Relaxed structures: P63/mmc Mg(0001) on P6/mmm NbB2(10-11)

14 cells of Mg(0001) on 9 of NbB2(10-11), with [1-210] along [1-10-1]; the film is strained by +0.4% and −1.0% in the plane and +0.2% along its normal. The learned potential PET-MAD placed the film on the substrate, for up to three pairs of terminations. DFT then relaxed up to 6 Å on each side of the interface, with the rest of the substrate held and the rest of the film rigid, and the same atoms of each slab alone.

The interface (B108Mg70Nb54), relaxed in r2SCAN+rVV10:
232
Lattice="-4.6474 -4.2684 0 13.9421 -12.8052 0 0 0 38.4" pbc="T T F"
B 9.296 -15.16 7.468
B 4.649 -10.892 7.468
B 7.747 -10.892 7.468
B 10.845 -10.892 7.468
B 0.002 -6.623 7.468
B 3.1 -6.623 7.468
B 6.198 -6.623 7.468
B -1.547 -2.355 7.468
B 1.551 -2.355 7.468
B 7.746 -14.53 7.875
B 10.845 -14.53 7.875
Nb 6.198 -12.683 7.858
Nb 9.297 -12.683 7.858
Nb 12.395 -12.683 7.858
B 3.099 -10.262 7.875
B 6.197 -10.262 7.875
B 9.296 -10.262 7.875
Nb 1.551 -8.415 7.858
Nb 4.649 -8.415 7.858
Nb 7.748 -8.415 7.858
B -1.548 -5.993 7.875
B 1.55 -5.993 7.875
B 4.648 -5.993 7.875
Nb -3.096 -4.146 7.858
Nb 0.002 -4.146 7.858
Nb 3.1 -4.146 7.858
B 0.001 -1.725 7.875
B 7.746 -13.432 9.497
B 10.845 -13.432 9.497
B 3.099 -9.164 9.497
B 6.197 -9.164 9.497
B 9.296 -9.164 9.497
B -1.548 -4.895 9.497
B 1.55 -4.895 9.497
B 4.648 -4.895 9.497
B 0.001 -0.627 9.497
Nb 9.296 -15.268 9.861
Nb 4.649 -10.999 9.861
Nb 7.747 -10.999 9.861
Nb 10.845 -10.999 9.861
Nb 0.001 -6.731 9.861
Nb 3.1 -6.731 9.861
Nb 6.198 -6.731 9.861
Nb -1.548 -2.463 9.861
Nb 1.55 -2.463 9.861
B 6.197 -12.858 10.19
B 9.295 -12.858 10.19
B 12.393 -12.858 10.19
B 1.549 -8.59 10.19
B 4.647 -8.59 10.19
B 7.746 -8.59 10.19
B -3.098 -4.322 10.19
B 0 -4.322 10.19
B 3.098 -4.322 10.19
B 6.197 -11.726 11.587
B 9.295 -11.726 11.587
B 12.393 -11.726 11.587
B 1.549 -7.458 11.587
B 4.647 -7.458 11.587
B 7.746 -7.458 11.587
B -3.098 -3.189 11.587
B 0 -3.189 11.587
B 3.098 -3.189 11.587
Nb 7.746 -13.581 11.935
Nb 10.845 -13.581 11.935
Nb 3.099 -9.313 11.935
Nb 6.197 -9.313 11.935
Nb 9.296 -9.313 11.935
Nb -1.548 -5.045 11.935
Nb 1.55 -5.045 11.935
Nb 4.648 -5.045 11.935
Nb 0.001 -0.776 11.935
B 9.295 -15.45 12.285
B 4.647 -11.181 12.285
B 7.746 -11.181 12.285
B 10.844 -11.181 12.285
B 0 -6.913 12.285
B 3.098 -6.913 12.285
B 6.197 -6.913 12.285
B -1.549 -2.645 12.285
B 1.549 -2.645 12.285
B 9.295 -14.325 13.676
B 4.647 -10.057 13.676
B 7.746 -10.057 13.676
B 10.844 -10.057 13.676
B 0 -5.789 13.676
B 3.098 -5.789 13.676
B 6.197 -5.789 13.676
B -1.549 -1.52 13.676
B 1.549 -1.52 13.676
Nb 6.199 -11.903 14.014
Nb 9.294 -11.9 14.017
Nb 12.392 -11.9 14.013
Nb 1.547 -7.633 14.014
Nb 4.646 -7.633 14.01
Nb 7.749 -7.634 14.01
Nb -3.096 -3.364 14.012
Nb 0.003 -3.364 14.015
Nb 3.099 -3.364 14.018
B 7.746 -13.758 14.377
B 10.842 -13.755 14.372
B 3.097 -9.489 14.369
B 6.198 -9.49 14.373
B 9.297 -9.491 14.378
B -1.547 -5.219 14.376
B 1.551 -5.22 14.378
B 4.646 -5.221 14.374
B 0.001 -0.95 14.372
B 9.297 -16.873 15.77
B 4.65 -12.607 15.777
B 7.745 -12.608 15.782
B 10.842 -12.608 15.774
B -0.004 -8.342 15.775
B 3.095 -8.344 15.765
B 6.198 -8.34 15.768
B -1.544 -4.066 15.776
B 1.552 -4.07 15.782
Nb 9.294 -14.464 16.104
Nb 4.65 -10.194 16.091
Nb 7.748 -10.191 16.112
Nb 10.844 -10.194 16.117
Nb 0.004 -5.924 16.113
Nb 3.096 -5.931 16.112
Nb 6.194 -5.932 16.095
Nb -1.545 -1.652 16.093
Nb 1.557 -1.649 16.104
B 6.201 -12.035 16.466
B 9.293 -12.03 16.466
B 12.391 -12.031 16.459
B 1.544 -7.766 16.455
B 4.646 -7.771 16.453
B 7.751 -7.771 16.461
B -3.091 -3.496 16.461
B 0.01 -3.496 16.468
B 3.099 -3.495 16.468
B -1.55 -6.615 17.946
B 1.545 -6.635 17.946
B 7.74 -15.177 17.994
B 10.839 -15.179 18.018
B 3.089 -10.918 18.012
B 6.19 -10.893 17.967
B 9.29 -10.89 17.968
B 4.638 -6.66 17.991
B -0.002 -2.353 17.977
Nb 9.294 -16.999 18.107
Nb 4.67 -12.729 18.13
Nb 7.752 -12.731 18.13
Nb 10.829 -12.736 18.112
Nb -0.004 -8.477 18.117
Nb 3.079 -8.482 18.097
Nb 6.198 -8.473 18.113
Nb -1.524 -4.184 18.131
Nb 1.573 -4.194 18.144
B 9.286 -14.6 18.507
B 4.624 -10.306 18.46
B 7.733 -10.306 18.546
B 3.096 -6.081 18.538
B 6.178 -6.069 18.471
B -1.565 -1.766 18.451
B 1.537 -1.753 18.505
B 10.846 -10.333 18.574
B 0.002 -6.051 18.555
Mg 1.448 -7.143 20.349
Mg 9.094 -11.195 20.42
Mg -1.806 -6.681 20.372
Mg 12.399 -11.763 20.479
Mg 5.804 -10.58 20.459
Mg 4.647 -7.761 20.517
Mg -0.437 -1.854 20.49
Mg 10.033 -13.95 20.715
Mg 2.273 -9.867 20.666
Mg 7.881 -8.397 20.677
Mg -2.951 -3.971 20.674
Mg 6.488 -13.328 20.754
Mg 3.577 -5.062 20.763
Mg 0.268 -4.591 20.759
Mg 2.825 -7.756 23.13
Mg -0.256 -6.888 23.09
Mg 1.336 -1.711 23.139
Mg 12.273 -13.582 23.184
Mg 3.573 -10.8 23.201
Mg 8.855 -9.592 23.225
Mg 5.891 -8.668 23.19
Mg 5.152 -5.662 23.236
Mg 9.943 -15.716 23.256
Mg 7.076 -14.807 23.257
Mg 9.364 -12.624 23.306
Mg 6.501 -11.687 23.278
Mg 2.028 -4.726 23.289
Mg -1.033 -3.794 23.271
Mg 8.288 -16.11 25.826
Mg 10.611 -13.976 25.826
Mg 7.624 -13.061 25.826
Mg 4.636 -12.146 25.826
Mg 9.947 -10.927 25.826
Mg 6.96 -10.012 25.826
Mg 3.972 -9.098 25.826
Mg 0.985 -8.183 25.826
Mg 6.296 -6.963 25.826
Mg 3.308 -6.049 25.826
Mg 0.321 -5.134 25.826
Mg -2.667 -4.22 25.826
Mg 2.644 -3 25.826
Mg -0.343 -2.085 25.826
Mg 10.048 -15.692 28.425
Mg 7.06 -14.777 28.425
Mg 12.371 -13.557 28.425
Mg 9.384 -12.643 28.425
Mg 6.396 -11.728 28.425
Mg 3.409 -10.814 28.425
Mg 8.72 -9.594 28.425
Mg 5.732 -8.679 28.425
Mg 2.745 -7.765 28.425
Mg -0.243 -6.85 28.425
Mg 5.068 -5.63 28.425
Mg 2.081 -4.716 28.425
Mg -0.907 -3.801 28.425
Mg 1.417 -1.667 28.425
Mg 8.288 -16.111 31.045
Mg 10.611 -13.976 31.045
Mg 7.624 -13.062 31.045
Mg 4.636 -12.147 31.045
Mg 9.947 -10.928 31.045
Mg 6.96 -10.013 31.045
Mg 3.972 -9.098 31.045
Mg 0.985 -8.184 31.045
Mg 6.296 -6.964 31.045
Mg 3.308 -6.049 31.045
Mg 0.321 -5.135 31.045
Mg -2.667 -4.22 31.045
Mg 2.644 -3.001 31.045
Mg -0.343 -2.086 31.045

The strained slab of P63/mmc Mg(0001) alone (Mg70), relaxed in r2SCAN+rVV10:
70
Lattice="-4.6474 -4.2684 0 13.9421 -12.8052 0 0 0 24" pbc="T T F"
Mg 8.309 -16.119 6.786
Mg 10.633 -13.983 6.785
Mg 7.644 -13.071 6.786
Mg 4.656 -12.155 6.787
Mg 9.969 -10.938 6.785
Mg 6.98 -10.022 6.786
Mg 3.993 -9.108 6.786
Mg 1.006 -8.191 6.785
Mg 6.318 -6.971 6.785
Mg 3.329 -6.058 6.786
Mg 0.342 -5.143 6.786
Mg -2.644 -4.228 6.783
Mg 2.666 -3.007 6.784
Mg -0.322 -2.095 6.785
Mg 10.061 -15.697 9.403
Mg 7.073 -14.783 9.407
Mg 12.383 -13.563 9.404
Mg 9.396 -12.648 9.404
Mg 6.409 -11.732 9.404
Mg 3.423 -10.816 9.404
Mg 8.735 -9.599 9.402
Mg 5.748 -8.682 9.403
Mg 2.76 -7.768 9.404
Mg -0.228 -6.854 9.404
Mg 5.083 -5.634 9.404
Mg 2.095 -4.716 9.404
Mg -0.891 -3.805 9.406
Mg 1.431 -1.67 9.402
Mg 8.306 -16.12 11.998
Mg 10.63 -13.986 11.998
Mg 7.642 -13.071 11.998
Mg 4.654 -12.157 11.998
Mg 9.966 -10.937 11.998
Mg 6.978 -10.022 11.998
Mg 3.991 -9.108 11.998
Mg 1.003 -8.193 11.998
Mg 6.314 -6.973 11.998
Mg 3.327 -6.059 11.998
Mg 0.339 -5.144 11.998
Mg -2.648 -4.23 11.998
Mg 2.663 -3.01 11.998
Mg -0.325 -2.095 11.998
Mg 10.066 -15.702 14.597
Mg 7.078 -14.787 14.597
Mg 12.39 -13.568 14.597
Mg 9.402 -12.653 14.597
Mg 6.415 -11.738 14.597
Mg 3.427 -10.824 14.597
Mg 8.738 -9.604 14.597
Mg 5.751 -8.69 14.597
Mg 2.763 -7.775 14.597
Mg -0.225 -6.86 14.597
Mg 5.087 -5.641 14.597
Mg 2.099 -4.726 14.597
Mg -0.888 -3.811 14.597
Mg 1.435 -1.677 14.597
Mg 8.306 -16.121 17.217
Mg 10.63 -13.986 17.217
Mg 7.642 -13.072 17.217
Mg 4.654 -12.157 17.217
Mg 9.966 -10.938 17.217
Mg 6.978 -10.023 17.217
Mg 3.991 -9.108 17.217
Mg 1.003 -8.194 17.217
Mg 6.314 -6.974 17.217
Mg 3.327 -6.059 17.217
Mg 0.339 -5.145 17.217
Mg -2.649 -4.23 17.217
Mg 2.663 -3.011 17.217
Mg -0.325 -2.096 17.217
